Relaxed surfaces of InS3Cd3As (P3m1)

Miller indices refer to the conventional cell with roughly a = 4.2 Å, c = 13.6 Å. A slab's termination, or an adsorbate's site, needn't be the most stable one. Unless it was free, the lattice is the bulk crystal's, which may come from another functional.

A (11-20) slab (5 As, 15 Cd, 5 In and 15 S atoms), relaxed in r2SCAN+rVV10:
40
Lattice="7.2593 0 0 0 13.6104 0 0 0 22.7623" pbc="T T F"
As 1.425 12.79 6.779
S 5.928 2.429 7.131
S 1.354 5.832 7.12
S 5.982 9.233 7.15
In 6.431 0.044 7.577
Cd 0.861 10.409 7.648
Cd 0.796 3.538 7.675
Cd 6.503 6.938 7.722
In 2.321 13.463 9.146
Cd 4.803 3.232 9.246
As 4.781 12.609 9.247
S 2.38 2.431 9.298
S 4.885 5.77 9.287
Cd 2.465 6.617 9.25
S 2.38 9.154 9.288
Cd 4.817 9.953 9.267
S 6.006 2.438 11.381
Cd 1.18 3.257 11.381
S 1.259 5.786 11.381
Cd 6.078 6.586 11.381
S 6.025 9.116 11.381
Cd 1.185 10 11.381
As 1.209 12.653 11.381
In 5.998 13.469 11.381
S 2.38 2.431 13.464
Cd 4.803 3.232 13.517
S 4.885 5.77 13.475
Cd 2.465 6.617 13.512
S 2.38 9.154 13.475
Cd 4.817 9.953 13.496
As 4.781 12.609 13.516
In 2.321 13.463 13.616
Cd 6.503 6.938 15.04
Cd 0.796 3.538 15.087
Cd 0.861 10.409 15.114
In 6.431 0.044 15.185
S 5.928 2.429 15.631
S 1.354 5.832 15.642
S 5.982 9.233 15.612
As 1.425 12.79 15.984

A (10-10) slab (3 As, 9 Cd, 3 In and 9 S atoms), relaxed in r2SCAN+rVV10 with the first 8 atoms held:
24
Lattice="4.1912 0 0 0 13.6104 0 0 0 22.8492" pbc="T T F"
S 0 2.516 10.82
Cd 0 6.68 10.82
S 0 9.197 10.82
In 0 13.561 10.82
Cd 2.096 3.335 12.03
S 2.096 5.852 12.03
Cd 2.096 10.05 12.03
As 2.096 12.689 12.03
S 2.096 2.731 7.095
S 2.096 9.409 7.105
In 2.096 0.39 7.651
Cd 2.096 7.112 7.795
As 0 12.71 8.28
Cd 0 3.344 8.404
S 0 5.886 8.378
Cd 0 10.003 8.389
S 2.096 2.452 14.399
S 2.096 9.235 14.426
Cd 2.096 6.688 14.529
In 2.096 13.406 14.611
Cd 0 3.664 15.051
Cd 0 10.523 15.123
S 0 5.969 15.719
As 0 12.897 16.049

A (11-21) slab (5 As, 15 Cd, 5 In and 15 S atoms), relaxed in r2SCAN+rVV10 with the first 14 atoms held:
40
Lattice="7.2593 0 0 3.6297 13.7708 0 0 0 24.6031" pbc="T T F"
S 6.049 8.771 10.668
Cd 8.469 9.614 10.798
As 8.469 12.222 11.2
In 6.049 13.084 11.332
S 2.42 1.849 11.723
Cd 4.84 2.658 11.847
S 4.84 5.146 12.23
Cd 2.42 5.965 12.356
S 2.42 8.452 12.739
Cd 4.84 9.295 12.869
As 4.84 11.903 13.271
In 9.679 12.766 13.404
S 6.049 1.53 13.794
Cd 1.21 2.339 13.918
S 2.515 2.374 7.545
In 3.4 0.061 7.964
S 4.994 5.957 8.02
Cd 4.51 3.607 8.255
S 9.569 9.235 8.531
Cd 2.833 6.869 8.779
As 4.858 12.65 8.924
In 9.621 13.463 9.195
Cd 4.5 10.106 9.256
S 6.111 2.221 9.663
Cd 1.303 2.95 9.702
S 8.516 5.45 10.121
Cd 6.087 6.255 10.292
S 8.436 4.841 14.23
Cd 6.044 5.711 14.504
S 5.901 8.225 14.893
Cd 8.338 9.084 14.967
Cd 4.42 2.301 15.549
As 8.615 11.667 15.528
In 5.693 12.564 15.703
S 2.242 1.299 15.962
Cd 2.813 5.674 16.009
S 4.934 4.521 16.416
Cd 4.081 9.296 16.412
S 2.134 7.805 16.89
As 3.44 11.742 17.075
